Relaxed crystal structures

Be2Sn2AsP3 (C2), relaxed in r2SCAN+rVV10:
{"group": "C2", "cell": {"a": 12.205, "b": 5.443, "c": 5.443, "beta": 116.32}, "sites": [["Be", "4c", 0.1285, 0, 0.3873], ["Sn", "4c", 0.1259, 0.5117, 0.8721], ["As", "2a", 0, 0.1993, 0], ["P", "2b", 0, 0.8086, 0.5], ["P", "4c", 0.2499, 0.2562, 0.6999]]}

Ag2BeSnTe4 (I-42m), relaxed in r2SCAN+rVV10:
{"group": "I-42m", "cell": {"a": 6.051, "c": 13.025}, "sites": [["Ag", "4d", 0, 0.5, 0.25], ["Be", "2a", 0, 0, 0], ["Sn", "2b", 0, 0, 0.5], ["Te", "8i", 0.226, 0.226, 0.1182]]}

Ag2BeSnTe4 (I-4), relaxed in r2SCAN+rVV10:
{"group": "I-4", "cell": {"a": 6.311, "c": 11.967}, "sites": [["Ag", "2a", 0, 0, 0], ["Sn", "2b", 0, 0, 0.5], ["Ag", "2c", 0, 0.5, 0.25], ["Be", "2d", 0, 0.5, 0.75], ["Te", "8g", 0.2708, 0.2271, 0.137]]}
